Relaxed point defects in MgSiO3 (R-3)

Each is one defect in a periodic cell, named by the atoms that it adds and removes. Nearby atoms may have rearranged, and its site needn't be the most stable one. Unless it was free, the lattice is the bulk crystal's, which may come from another functional.

O in place of one Mg atom (Mg15O49Si16, charge +3, atomic moments summing to 0.9 μB), loosely relaxed in r2SCAN:
80
Lattice="-4.7308 -8.194 0 -9.4616 0 0 -4.7308 -2.7313 -9.0414" pbc="T T T"
Si -9.578 -8.124 -9.002
Si -11.711 -4.057 -8.981
Si -14.182 -8.195 -8.917
Si -7.118 -4.114 -8.942
O -15.742 -8.417 -8.065
O -10.978 -8.396 -8.052
O -13.638 -6.717 -8.063
O -10.921 -5.302 -8.053
O -6.139 -5.295 -8.062
O -11.135 -2.677 -8.094
O -13.259 -9.395 -8.046
O -8.897 -6.83 -8.05
O -8.614 -4.317 -8.047
O -6.596 -2.69 -8.04
O -8.56 -9.717 -7.949
O -13.3 -3.937 -7.926
O -4.39 -2.724 -7.454
Mg -11.852 -6.833 -7.131
Mg -7.103 -6.828 -7.14
Mg -9.407 -2.733 -7.103
Mg -16.518 -9.568 -6.391
Mg -11.749 -9.597 -6.434
Mg -9.472 -5.463 -6.419
Mg -14.241 -5.407 -6.417
O -14.767 -9.612 -5.521
O -12.665 -8.006 -5.531
O -7.956 -8.015 -5.547
O -15.122 -6.971 -5.538
O -10.397 -6.968 -5.522
O -12.438 -5.473 -5.539
O -7.691 -5.51 -5.526
O -10.31 -3.905 -5.506
O -8.009 -2.885 -5.511
O -10.118 -9.597 -5.373
O -5.569 -3.922 -5.396
O -12.707 -2.807 -5.37
Si -14.19 -8.192 -4.658
Si -9.437 -8.155 -4.636
Si -11.802 -4.14 -4.607
Si -7.141 -4.101 -4.612
Si -11.842 -6.838 -4.425
Si -7.089 -6.839 -4.426
Si -9.461 -2.718 -4.398
Si -4.761 -2.722 -4.325
O -10.885 -8.036 -3.529
O -6.164 -8.041 -3.536
O -13.34 -7.027 -3.528
O -8.604 -7.02 -3.536
O -11.254 -5.438 -3.515
O -6.528 -5.416 -3.53
O -3.815 -3.971 -3.484
O -8.553 -3.937 -3.499
O -10.991 -2.931 -3.516
O -6.28 -2.922 -3.462
O -8.878 -1.319 -3.51
O -4.12 -1.319 -3.484
Mg -4.781 -5.495 -2.676
Mg -7.101 -1.326 -2.671
Mg -9.461 -5.474 -2.646
Mg -2.344 -1.36 -2.629
Mg -14.18 -8.194 -1.925
Mg -9.429 -8.212 -1.935
Mg -11.901 -4.154 -1.898
Mg -7.138 -4.028 -1.884
O -12.368 -8.24 -1.023
O -7.694 -8.242 -1.007
O -10.261 -6.634 -1.045
O -5.592 -6.642 -0.993
O -8.022 -5.574 -0.995
O -10.103 -4.186 -1.046
O -5.335 -4.134 -1.035
O -3.203 -2.559 -0.993
O -10.396 -1.506 -0.999
O -5.643 -1.537 -1.038
O -12.793 -5.689 -0.857
O -8.012 -2.476 -0.852
Si -11.702 -6.872 -0.189
Si -7.125 -6.817 -0.152
Si -9.587 -2.82 -0.222
Si -4.717 -2.734 -0.124

O in place of one Mg atom (Mg15O49Si16, charge +1, atomic moments summing to 0.9 μB), loosely relaxed in r2SCAN:
80
Lattice="-4.7308 -8.194 0 -9.4616 0 0 -4.7308 -2.7313 -9.0414" pbc="T T T"
Si -9.579 -8.144 -8.999
Si -11.717 -4.057 -8.979
Si -14.187 -8.189 -8.918
Si -7.13 -4.092 -8.934
O -13.283 -9.382 -8.05
O -15.747 -8.411 -8.065
O -10.987 -8.392 -8.054
O -13.64 -6.702 -8.057
O -6.15 -5.292 -8.065
O -11.13 -2.676 -8.103
O -6.63 -2.683 -8.058
O -8.538 -9.676 -7.982
O -8.895 -6.841 -8.046
O -10.93 -5.309 -8.05
O -8.634 -4.321 -8.04
O -13.291 -3.945 -7.949
O -4.412 -2.709 -7.518
Mg -11.862 -6.846 -7.099
Mg -7.093 -6.833 -7.109
Mg -9.406 -2.717 -7.082
Mg -16.571 -9.615 -6.354
Mg -11.681 -9.643 -6.413
Mg -9.473 -5.462 -6.397
Mg -14.236 -5.356 -6.383
O -14.784 -9.612 -5.511
O -12.656 -8.026 -5.521
O -7.934 -8.003 -5.534
O -15.109 -6.961 -5.528
O -10.393 -6.969 -5.514
O -12.429 -5.5 -5.524
O -7.688 -5.508 -5.52
O -10.302 -3.909 -5.494
O -8.024 -2.877 -5.497
O -10.041 -9.572 -5.433
O -5.599 -3.907 -5.429
O -12.698 -2.871 -5.401
Si -14.185 -8.195 -4.663
Si -9.45 -8.195 -4.634
Si -11.822 -4.109 -4.606
Si -7.093 -4.093 -4.617
Si -11.824 -6.835 -4.406
Si -7.096 -6.83 -4.405
Si -9.463 -2.734 -4.379
Si -4.735 -2.722 -4.43
O -10.891 -8.011 -3.498
O -6.161 -8.043 -3.529
O -13.341 -7.028 -3.524
O -8.609 -7.023 -3.532
O -11.249 -5.425 -3.507
O -6.545 -5.43 -3.497
O -3.806 -3.969 -3.473
O -8.537 -3.941 -3.49
O -10.957 -2.943 -3.474
O -6.266 -2.921 -3.471
O -8.873 -1.317 -3.507
O -4.132 -1.316 -3.48
Mg -9.459 -5.474 -2.653
Mg -4.781 -5.476 -2.697
Mg -7.083 -1.331 -2.696
Mg -2.362 -1.373 -2.649
Mg -9.447 -8.212 -1.966
Mg -14.184 -8.195 -1.937
Mg -11.893 -4.136 -1.926
Mg -7.129 -4.048 -1.918
O -12.369 -8.239 -1.024
O -7.717 -8.241 -1.026
O -10.27 -6.629 -1.042
O -5.594 -6.647 -0.993
O -8.029 -5.574 -0.989
O -10.105 -4.181 -1.03
O -5.342 -4.138 -1.021
O -3.209 -2.56 -0.978
O -10.401 -1.504 -1.002
O -5.649 -1.538 -1.029
O -12.791 -5.678 -0.88
O -8.014 -2.483 -0.867
Si -11.708 -6.866 -0.184
Si -9.591 -2.808 -0.215
Si -7.138 -6.832 -0.136
Si -4.723 -2.74 -0.116

O in place of one Mg atom (Mg15O49Si16, charge -1, atomic moments summing to 0.9 μB), loosely relaxed in r2SCAN:
80
Lattice="-4.7308 -8.194 0 -9.4616 0 0 -4.7308 -2.7313 -9.0414" pbc="T T T"
Si -9.571 -8.117 -8.993
Si -14.187 -8.171 -8.933
Si -11.859 -4.112 -8.908
Si -7.112 -4.091 -8.916
O -13.314 -9.399 -8.084
O -8.564 -9.303 -8.083
O -15.73 -8.398 -8.095
O -11.005 -8.385 -8.061
O -13.612 -6.789 -8.059
O -8.887 -6.793 -8.056
O -6.186 -5.315 -8.053
O -13.326 -4.353 -8.085
O -11.253 -2.663 -8.05
O -6.656 -2.689 -8.095
O -10.917 -5.338 -8.038
O -8.656 -4.298 -8.036
O -9.095 -10.314 -7.353
Mg -11.878 -6.86 -7.102
Mg -7.065 -6.846 -7.129
Mg -9.441 -2.7 -7.117
Mg -11.615 -9.716 -6.473
Mg -14.181 -5.249 -6.472
Mg -16.645 -9.716 -6.38
Mg -9.471 -5.471 -6.422
O -14.807 -9.624 -5.525
O -12.641 -8.058 -5.527
O -7.927 -8.035 -5.532
O -15.092 -6.957 -5.538
O -10.381 -6.986 -5.502
O -12.422 -5.531 -5.495
O -7.686 -5.523 -5.522
O -10.305 -3.923 -5.489
O -8.023 -2.886 -5.508
O -10.042 -9.58 -5.381
O -5.598 -3.905 -5.423
O -12.699 -2.921 -5.335
Si -14.177 -8.207 -4.68
Si -9.438 -8.197 -4.604
Si -11.819 -4.132 -4.572
Si -7.087 -4.102 -4.622
Si -11.824 -6.857 -4.402
Si -7.078 -6.838 -4.42
Si -4.717 -2.755 -4.393
Si -9.461 -2.746 -4.39
O -6.155 -8.055 -3.543
O -10.896 -8.035 -3.483
O -13.339 -7.05 -3.526
O -8.604 -7.022 -3.54
O -11.228 -5.444 -3.503
O -6.521 -5.444 -3.504
O -8.527 -3.968 -3.522
O -10.939 -2.959 -3.457
O -6.259 -2.926 -3.465
O -8.872 -1.329 -3.529
O -4.121 -1.323 -3.455
O -3.805 -3.993 -3.424
Mg -4.746 -5.503 -2.65
Mg -9.452 -5.472 -2.621
Mg -7.104 -1.368 -2.617
Mg -2.351 -1.375 -2.613
Mg -14.205 -8.204 -1.911
Mg -9.463 -8.231 -1.935
Mg -11.848 -4.094 -1.885
Mg -7.112 -4.089 -1.934
O -7.715 -8.246 -1.077
O -10.289 -6.643 -1.055
O -12.432 -8.22 -0.996
O -5.594 -6.625 -1.011
O -12.768 -5.626 -0.983
O -8.027 -5.604 -1.02
O -10.062 -4.148 -1.008
O -5.355 -4.12 -1.012
O -7.952 -2.536 -1.046
O -3.232 -2.54 -0.979
O -10.405 -1.512 -1.011
O -5.681 -1.499 -0.977
Si -11.742 -6.837 -0.191
Si -7.147 -6.871 -0.137
Si -9.464 -2.718 -0.126
Si -4.747 -2.705 -0.104

O in place of one Mg atom (Mg15O49Si16, charge -3, atomic moments summing to 0.9 μB), loosely relaxed in r2SCAN:
80
Lattice="-4.7308 -8.194 0 -9.4616 0 0 -4.7308 -2.7313 -9.0414" pbc="T T T"
Si -14.189 -8.211 -8.957
Si -9.443 -8.226 -8.965
Si -11.833 -4.11 -8.96
Si -7.077 -4.094 -8.932
O -8.489 -9.421 -8.243
O -11.005 -8.375 -8.153
O -13.272 -9.427 -8.097
O -15.701 -8.385 -8.117
O -13.579 -6.812 -8.095
O -10.888 -5.355 -8.063
O -6.154 -5.321 -8.063
O -13.305 -4.347 -8.109
O -8.621 -4.29 -8.052
O -11.233 -2.702 -8.087
O -6.543 -2.695 -8.122
O -8.828 -6.804 -8.05
Mg -11.852 -6.885 -7.118
Mg -7.008 -6.866 -7.116
Mg -9.487 -2.668 -7.132
Mg -16.983 -9.716 -6.532
Mg -11.51 -9.749 -6.501
Mg -14.156 -5.19 -6.484
Mg -9.447 -5.457 -6.446
O -9.541 -9.169 -6.224
O -14.811 -9.611 -5.551
O -12.616 -8.042 -5.541
O -7.778 -7.967 -5.522
O -15.028 -6.909 -5.541
O -10.381 -6.933 -5.49
O -12.424 -5.526 -5.514
O -7.693 -5.525 -5.518
O -10.341 -3.907 -5.541
O -8.047 -2.929 -5.522
O -5.647 -3.945 -5.379
O -12.824 -2.97 -5.421
Si -9.434 -8.262 -4.757
O -5.927 -1.563 -4.782
Si -14.157 -8.198 -4.713
Si -7.138 -4.153 -4.579
Si -11.845 -4.107 -4.628
Si -7.056 -6.862 -4.415
Si -11.802 -6.83 -4.383
Si -9.474 -2.733 -4.439
Si -4.799 -2.826 -4.313
O -8.583 -7.068 -3.557
O -8.842 -1.343 -3.563
O -4.069 -1.347 -3.554
O -6.107 -8.067 -3.549
O -13.332 -7.034 -3.547
O -6.544 -5.504 -3.487
O -11.226 -5.378 -3.536
O -8.587 -3.996 -3.538
O -10.974 -2.916 -3.527
O -10.889 -7.891 -3.392
O -3.803 -3.994 -3.441
O -6.262 -3.149 -3.286
Mg -7.02 -1.392 -2.757
Mg -9.463 -5.534 -2.654
Mg -4.747 -5.501 -2.628
Mg -2.33 -1.35 -2.637
Mg -9.457 -8.214 -1.976
Mg -14.145 -8.224 -1.936
Mg -11.809 -4.086 -1.932
Mg -7.097 -4.149 -1.841
O -12.374 -8.276 -1.075
O -7.695 -8.266 -1.073
O -5.581 -6.658 -1.075
O -8.039 -5.653 -1.055
O -12.726 -5.607 -1.125
O -7.929 -2.56 -1.06
O -10.289 -6.651 -1.042
O -5.297 -4.167 -0.991
O -10.04 -4.148 -1.034
O -3.194 -2.552 -0.996
O -10.378 -1.531 -1.038
O -5.628 -1.537 -1.016
Si -7.093 -6.864 -0.159
Si -11.821 -6.834 -0.197
Si -9.427 -2.733 -0.14
Si -4.715 -2.75 -0.121

O in place of one Si atom (Mg16O49Si15, charge +2, atomic moments summing to 1.7 μB), loosely relaxed in r2SCAN:
80
Lattice="-4.7308 -8.194 0 -9.4616 0 0 -4.7308 -2.7313 -9.0414" pbc="T T T"
Si -14.187 -8.188 -8.908
Si -9.443 -8.196 -8.91
Si -11.826 -4.093 -8.921
Si -7.087 -4.092 -8.901
O -10.887 -5.306 -8.058
O -8.61 -4.288 -8.055
O -11.219 -2.679 -8.072
O -13.268 -9.42 -8.048
O -8.525 -9.417 -8.045
O -15.707 -8.381 -8.043
O -10.965 -8.384 -8.02
O -13.583 -6.784 -8.037
O -8.861 -6.778 -8.048
O -6.161 -5.312 -8.027
O -13.34 -4.293 -8.04
O -6.496 -2.679 -8.032
Mg -11.813 -6.813 -7.152
Mg -9.473 -2.739 -7.162
Mg -7.092 -6.827 -7.147
Mg -4.7 -2.736 -7.072
Mg -11.939 -9.565 -6.463
Mg -16.536 -9.539 -6.462
Mg -14.157 -5.529 -6.467
Mg -9.447 -5.438 -6.512
O -10.092 -9.37 -5.728
O -5.762 -4.007 -5.704
O -12.623 -2.96 -5.678
O -14.774 -9.605 -5.533
O -12.678 -7.977 -5.519
O -7.962 -8.018 -5.499
O -15.133 -6.991 -5.522
O -10.402 -6.875 -5.525
O -12.446 -5.498 -5.497
O -7.734 -5.543 -5.508
O -10.26 -3.922 -5.527
O -8.044 -2.893 -5.523
Si -9.502 -8.066 -4.712
Si -11.772 -4.081 -4.718
Si -14.195 -8.197 -4.641
Si -7.161 -4.136 -4.641
Si -7.073 -6.857 -4.395
Si -11.878 -6.808 -4.401
Si -9.464 -2.695 -4.413
O -4.528 -2.705 -3.985
O -10.873 -8.064 -3.57
O -10.992 -2.914 -3.563
O -6.168 -8.063 -3.519
O -8.621 -7.106 -3.5
O -13.359 -7.013 -3.507
O -11.296 -5.375 -3.505
O -6.516 -5.431 -3.543
O -8.563 -3.959 -3.524
O -3.789 -3.872 -3.464
O -6.466 -2.985 -3.483
O -4.092 -1.459 -3.495
O -8.873 -1.312 -3.521
Mg -9.479 -5.483 -2.592
Mg -4.783 -5.492 -2.567
Mg -7.115 -1.332 -2.589
Mg -2.257 -1.38 -2.542
Mg -14.176 -8.186 -1.875
Mg -9.468 -8.163 -1.818
Mg -11.777 -4.102 -1.835
Mg -7.114 -4.107 -1.839
O -7.672 -8.254 -1
O -12.401 -8.234 -1.015
O -10.317 -6.606 -1.01
O -5.577 -6.631 -0.99
O -12.763 -5.607 -1.008
O -8.02 -5.629 -0.997
O -5.317 -4.152 -1.007
O -10.022 -4.134 -0.991
O -7.935 -2.525 -0.998
O -3.192 -2.542 -1.005
O -10.376 -1.512 -0.987
O -5.645 -1.524 -1.032
Si -11.83 -6.823 -0.128
Si -7.088 -6.844 -0.121
Si -9.436 -2.719 -0.117
Si -4.721 -2.733 -0.146

O in place of one Si atom (Mg16O49Si15, charge -2), loosely relaxed in r2SCAN:
80
Lattice="-4.7308 -8.194 0 -9.4616 0 0 -4.7308 -2.7313 -9.0414" pbc="T T T"
Si -14.19 -8.2 -8.926
Si -9.458 -8.215 -8.912
Si -11.842 -4.098 -8.92
Si -7.084 -4.09 -8.913
O -10.999 -8.365 -8.087
O -8.868 -6.787 -8.053
O -6.181 -5.353 -8.093
O -10.9 -5.321 -8.053
O -13.36 -4.286 -8.052
O -8.615 -4.295 -8.052
O -11.198 -2.686 -8.094
O -13.271 -9.421 -8.039
O -8.532 -9.434 -8.047
O -15.711 -8.385 -8.047
O -13.593 -6.789 -8.046
O -6.488 -2.681 -8.042
Mg -11.82 -6.837 -7.113
Mg -7.095 -6.824 -7.114
Mg -9.467 -2.741 -7.113
Mg -4.732 -2.733 -6.791
Mg -16.573 -9.557 -6.413
Mg -11.815 -9.579 -6.408
Mg -14.19 -5.455 -6.425
Mg -9.456 -5.474 -6.436
O -10.081 -9.417 -5.676
O -5.727 -4.032 -5.693
O -12.57 -2.952 -5.696
O -14.781 -9.61 -5.525
O -12.68 -8.004 -5.525
O -7.922 -7.983 -5.53
O -15.116 -6.988 -5.535
O -10.399 -6.912 -5.502
O -12.427 -5.531 -5.526
O -7.733 -5.544 -5.518
O -10.249 -3.939 -5.514
O -8.044 -2.871 -5.522
Si -9.482 -8.256 -4.7
Si -14.196 -8.197 -4.654
Si -7.03 -4.107 -4.718
Si -11.845 -4.045 -4.739
Si -11.818 -6.815 -4.403
Si -7.123 -6.827 -4.405
Si -9.45 -2.76 -4.4
O -10.918 -8.035 -3.522
O -6.16 -8.046 -3.526
O -13.35 -7.025 -3.526
O -8.622 -6.972 -3.53
O -11.265 -5.397 -3.52
O -6.495 -5.448 -3.537
O -3.731 -4.05 -3.452
O -8.563 -3.977 -3.522
O -6.449 -3.012 -3.45
O -10.98 -2.918 -3.536
O -4.684 -2.812 -3.493
O -8.871 -1.322 -3.522
O -4.036 -1.089 -3.452
Mg -9.489 -5.464 -2.643
Mg -4.763 -5.502 -2.601
Mg -7.082 -1.362 -2.631
Mg -2.333 -1.367 -2.617
Mg -14.184 -8.206 -1.92
Mg -9.445 -8.168 -1.925
Mg -11.806 -4.111 -1.91
Mg -7.135 -4.124 -1.922
O -12.423 -8.247 -1.015
O -7.684 -8.239 -0.984
O -5.571 -6.651 -1.008
O -10.315 -6.628 -1.008
O -12.752 -5.617 -0.996
O -8.03 -5.63 -0.999
O -5.327 -4.157 -1.011
O -10.04 -4.148 -1.007
O -7.947 -2.546 -0.995
O -3.209 -2.542 -1.012
O -10.387 -1.511 -1.016
O -5.66 -1.516 -1.017
Si -11.835 -6.841 -0.115
Si -7.085 -6.84 -0.107
Si -9.46 -2.723 -0.116
Si -4.733 -2.736 -0.148

O in place of one Si atom (Mg16O49Si15, charge +3, atomic moments summing to 0.8 μB), loosely relaxed in r2SCAN:
80
Lattice="-4.7308 -8.194 0 -9.4616 0 0 -4.7308 -2.7313 -9.0414" pbc="T T T"
Si -14.189 -8.184 -8.901
Si -9.456 -8.195 -8.912
Si -11.834 -4.094 -8.916
Si -7.082 -4.084 -8.902
O -8.868 -6.78 -8.057
O -10.889 -5.3 -8.068
O -8.605 -4.29 -8.068
O -13.27 -9.417 -8.046
O -8.533 -9.412 -8.041
O -15.718 -8.368 -8.048
O -10.973 -8.38 -8.033
O -13.587 -6.778 -8.032
O -6.16 -5.301 -8.027
O -13.339 -4.28 -8.025
O -11.23 -2.682 -8.046
O -6.5 -2.677 -8.032
Mg -11.809 -6.813 -7.166
Mg -7.095 -6.804 -7.162
Mg -9.458 -2.742 -7.172
Mg -4.728 -2.727 -7.098
Mg -11.92 -9.554 -6.459
Mg -16.506 -9.479 -6.483
Mg -14.163 -5.53 -6.458
Mg -9.438 -5.446 -6.539
O -10.072 -9.39 -5.699
O -5.745 -4 -5.681
O -12.536 -2.972 -5.73
O -10.232 -3.934 -5.558
O -14.764 -9.605 -5.539
O -12.681 -7.965 -5.515
O -7.97 -8.028 -5.498
O -15.147 -6.997 -5.522
O -10.419 -6.855 -5.543
O -7.743 -5.558 -5.523
O -12.45 -5.478 -5.48
O -8.037 -2.89 -5.531
Si -9.513 -8.02 -4.737
Si -7.179 -4.157 -4.661
Si -11.678 -4.137 -4.708
Si -14.201 -8.195 -4.641
Si -7.081 -6.864 -4.397
Si -11.886 -6.816 -4.401
Si -9.444 -2.682 -4.434
O -4.551 -2.735 -3.859
O -10.863 -8.082 -3.588
O -6.524 -5.434 -3.556
O -10.991 -2.931 -3.589
O -6.173 -8.063 -3.518
O -8.637 -7.109 -3.503
O -13.358 -7.012 -3.506
O -11.278 -5.384 -3.499
O -8.568 -3.958 -3.53
O -3.827 -3.854 -3.457
O -4.028 -1.562 -3.485
O -8.878 -1.307 -3.523
O -6.584 -2.995 -3.449
Mg -9.465 -5.483 -2.579
Mg -4.805 -5.506 -2.564
Mg -7.128 -1.31 -2.575
Mg -2.217 -1.391 -2.526
Mg -14.177 -8.178 -1.872
Mg -9.458 -8.141 -1.806
Mg -11.776 -4.123 -1.814
Mg -7.133 -4.105 -1.812
O -7.67 -8.254 -1.009
O -12.401 -8.23 -1.004
O -10.331 -6.605 -1.001
O -5.585 -6.631 -0.991
O -12.772 -5.611 -1.013
O -8.031 -5.637 -0.998
O -10.017 -4.128 -0.99
O -5.321 -4.142 -1.02
O -7.939 -2.516 -0.99
O -3.185 -2.549 -1.01
O -10.367 -1.507 -0.981
O -5.639 -1.512 -1.04
Si -4.719 -2.729 -0.156
Si -11.844 -6.812 -0.132
Si -7.093 -6.845 -0.125
Si -9.436 -2.714 -0.113

O in place of one Si atom (Mg16O49Si15, charge +1, atomic moments summing to 0.8 μB), loosely relaxed in r2SCAN:
80
Lattice="-4.7308 -8.194 0 -9.4616 0 0 -4.7308 -2.7313 -9.0414" pbc="T T T"
Si -14.187 -8.186 -8.915
Si -9.459 -8.198 -8.916
Si -11.832 -4.083 -8.914
Si -7.086 -4.079 -8.894
O -8.527 -9.415 -8.053
O -15.709 -8.372 -8.051
O -10.991 -8.364 -8.081
O -8.874 -6.777 -8.052
O -10.895 -5.302 -8.06
O -8.613 -4.282 -8.052
O -11.214 -2.673 -8.066
O -13.263 -9.405 -8.043
O -13.583 -6.775 -8.038
O -6.164 -5.311 -8.03
O -13.347 -4.27 -8.031
O -6.497 -2.671 -8.039
Mg -11.805 -6.823 -7.149
Mg -7.1 -6.824 -7.146
Mg -9.453 -2.72 -7.15
Mg -4.736 -2.686 -6.989
Mg -16.543 -9.531 -6.463
Mg -14.154 -5.519 -6.462
Mg -9.455 -5.439 -6.506
Mg -11.843 -9.555 -6.431
O -10.07 -9.434 -5.672
O -5.766 -4.033 -5.682
O -12.6 -2.963 -5.667
O -14.779 -9.599 -5.535
O -12.683 -7.974 -5.521
O -7.952 -8.009 -5.533
O -15.138 -6.986 -5.526
O -10.416 -6.863 -5.533
O -12.443 -5.494 -5.489
O -7.737 -5.536 -5.52
O -10.266 -3.918 -5.537
O -8.048 -2.882 -5.516
Si -9.54 -8.139 -4.796
Si -11.759 -4.091 -4.701
Si -14.198 -8.19 -4.649
Si -7.159 -4.133 -4.641
Si -7.102 -6.872 -4.401
Si -11.861 -6.812 -4.399
Si -9.459 -2.695 -4.42
O -4.477 -2.709 -3.947
O -10.882 -8.06 -3.567
O -10.974 -2.914 -3.556
O -6.169 -8.066 -3.524
O -8.639 -7.134 -3.529
O -13.36 -7.006 -3.513
O -6.544 -5.452 -3.534
O -11.279 -5.38 -3.503
O -8.574 -3.967 -3.53
O -6.505 -3.007 -3.457
O -8.872 -1.307 -3.523
O -3.753 -3.89 -3.441
O -4.047 -1.507 -3.438
Mg -9.469 -5.509 -2.614
Mg -4.793 -5.482 -2.579
Mg -7.102 -1.331 -2.605
Mg -2.246 -1.38 -2.533
Mg -14.17 -8.18 -1.891
Mg -9.469 -8.164 -1.862
Mg -11.778 -4.106 -1.844
Mg -7.126 -4.109 -1.836
O -12.404 -8.235 -1.013
O -7.681 -8.248 -1.002
O -10.32 -6.612 -1.013
O -5.579 -6.635 -1.011
O -12.762 -5.605 -1.01
O -8.038 -5.633 -1.014
O -10.024 -4.129 -0.99
O -5.317 -4.137 -1.023
O -7.941 -2.519 -0.989
O -3.185 -2.544 -0.991
O -10.372 -1.502 -0.986
O -5.646 -1.515 -1.032
Si -11.834 -6.821 -0.128
Si -7.088 -6.831 -0.122
Si -9.443 -2.708 -0.109
Si -4.723 -2.728 -0.149

O in place of one Si atom (Mg16O49Si15, charge -1, atomic moments summing to 0.9 μB), loosely relaxed in r2SCAN:
80
Lattice="-4.7308 -8.194 0 -9.4616 0 0 -4.7308 -2.7313 -9.0414" pbc="T T T"
Si -14.19 -8.198 -8.921
Si -9.464 -8.215 -8.915
Si -11.844 -4.095 -8.908
Si -7.081 -4.088 -8.899
O -8.53 -9.429 -8.058
O -15.714 -8.384 -8.055
O -11.002 -8.363 -8.083
O -8.872 -6.788 -8.052
O -6.178 -5.344 -8.072
O -11.191 -2.682 -8.104
O -13.271 -9.422 -8.04
O -13.593 -6.791 -8.034
O -10.899 -5.316 -8.048
O -13.359 -4.282 -8.036
O -8.612 -4.299 -8.05
O -6.488 -2.679 -8.035
Mg -11.824 -6.829 -7.115
Mg -7.096 -6.831 -7.121
Mg -9.462 -2.744 -7.124
Mg -4.728 -2.731 -6.808
Mg -9.446 -5.468 -6.458
Mg -16.547 -9.554 -6.449
Mg -11.835 -9.576 -6.409
Mg -14.2 -5.456 -6.416
O -10.097 -9.409 -5.666
O -12.528 -2.952 -5.729
O -5.714 -4.032 -5.624
O -14.764 -9.607 -5.536
O -12.673 -7.987 -5.512
O -7.935 -8.015 -5.524
O -15.124 -6.998 -5.528
O -10.404 -6.881 -5.488
O -7.745 -5.577 -5.497
O -12.443 -5.507 -5.498
O -10.23 -3.945 -5.524
O -8.041 -2.887 -5.524
Si -11.791 -4.031 -4.764
Si -14.193 -8.203 -4.651
Si -9.513 -8.213 -4.744
Si -7.056 -4.129 -4.696
Si -7.108 -6.858 -4.404
Si -11.841 -6.799 -4.392
Si -9.436 -2.746 -4.411
O -4.566 -2.696 -3.845
O -10.957 -2.906 -3.554
O -6.163 -8.07 -3.527
O -10.901 -8.044 -3.523
O -8.626 -7.132 -3.507
O -13.36 -7.007 -3.515
O -6.526 -5.473 -3.511
O -11.302 -5.365 -3.494
O -8.586 -3.998 -3.531
O -4.047 -1.352 -3.456
O -8.868 -1.314 -3.524
O -3.746 -3.824 -3.445
O -6.579 -3.011 -3.419
Mg -9.483 -5.518 -2.65
Mg -4.764 -5.445 -2.614
Mg -2.267 -1.379 -2.57
Mg -7.11 -1.341 -2.605
Mg -14.184 -8.18 -1.907
Mg -9.468 -8.19 -1.879
Mg -11.772 -4.098 -1.878
Mg -7.146 -4.132 -1.872
O -7.684 -8.253 -0.993
O -12.423 -8.246 -1.02
O -10.32 -6.622 -1.02
O -5.579 -6.639 -1.009
O -12.759 -5.606 -1.01
O -8.039 -5.643 -1.001
O -10.027 -4.144 -0.993
O -5.325 -4.147 -1.015
O -7.946 -2.54 -0.977
O -3.199 -2.546 -0.999
O -10.377 -1.509 -1
O -5.657 -1.527 -1.022
Si -11.838 -6.839 -0.128
Si -7.086 -6.842 -0.106
Si -9.452 -2.721 -0.099
Si -4.733 -2.738 -0.14

O in place of one Si atom (Mg16O49Si15, charge -3, atomic moments summing to 0.9 μB), loosely relaxed in r2SCAN:
80
Lattice="-4.7308 -8.194 0 -9.4616 0 0 -4.7308 -2.7313 -9.0414" pbc="T T T"
Si -14.209 -8.197 -8.93
Si -9.476 -8.219 -8.94
Si -11.848 -4.11 -8.906
Si -7.092 -4.112 -8.9
O -13.292 -9.434 -8.059
O -8.554 -9.445 -8.066
O -11.029 -8.369 -8.124
O -6.161 -5.345 -8.067
O -11.222 -2.677 -8.083
O -6.511 -2.683 -8.065
O -15.725 -8.382 -8.048
O -13.596 -6.803 -8.044
O -8.889 -6.802 -8.034
O -10.912 -5.328 -8.01
O -13.366 -4.291 -8.047
O -8.619 -4.298 -8.011
Mg -11.826 -6.844 -7.107
Mg -7.1 -6.808 -7.123
Mg -9.499 -2.743 -7.092
Mg -4.753 -2.738 -6.822
Mg -16.575 -9.563 -6.434
Mg -11.875 -9.599 -6.44
Mg -14.182 -5.446 -6.401
Mg -9.458 -5.424 -6.405
O -10.12 -9.378 -5.8
O -5.735 -4.019 -5.705
O -12.591 -2.963 -5.738
O -7.927 -7.941 -5.627
O -10.404 -6.896 -5.562
O -14.792 -9.601 -5.542
O -12.68 -8.014 -5.538
O -15.106 -6.985 -5.527
O -12.425 -5.55 -5.513
O -7.73 -5.535 -5.492
O -10.296 -3.923 -5.501
O -8.069 -2.881 -5.523
Si -9.51 -8.193 -4.861
Si -14.19 -8.215 -4.654
Si -6.997 -4.056 -4.669
Si -11.945 -4.031 -4.669
Si -11.811 -6.806 -4.393
Si -7.113 -6.83 -4.417
Si -9.467 -2.785 -4.389
O -3.816 -1.251 -4
O -10.868 -8.094 -3.603
O -6.174 -8.079 -3.541
O -8.619 -7.079 -3.548
O -13.341 -7.049 -3.521
O -11.139 -5.521 -3.508
O -6.512 -5.482 -3.52
O -3.626 -4.1 -3.469
O -8.614 -4.005 -3.524
O -6.456 -3.02 -3.457
O -10.958 -2.906 -3.519
O -8.863 -1.328 -3.531
O -4.446 -1.679 -2.874
Mg -9.431 -5.507 -2.651
Mg -4.731 -5.398 -2.7
Mg -7.031 -1.41 -2.689
Mg -2.36 -1.421 -2.595
Mg -11.816 -4.156 -1.979
Mg -7.123 -4.104 -1.961
Mg -14.18 -8.202 -1.945
Mg -9.517 -8.158 -1.894
O -12.417 -8.259 -1.025
O -7.716 -8.265 -1.011
O -5.587 -6.658 -1.028
O -10.332 -6.629 -0.997
O -12.764 -5.626 -0.994
O -8.047 -5.637 -1.028
O -10.059 -4.152 -0.992
O -5.332 -4.151 -1.001
O -7.949 -2.561 -0.98
O -10.389 -1.511 -1.003
O -3.173 -2.594 -0.91
O -5.676 -1.513 -0.92
Si -11.861 -6.845 -0.118
Si -7.098 -6.848 -0.14
Si -4.734 -2.759 -0.103
Si -9.461 -2.731 -0.114
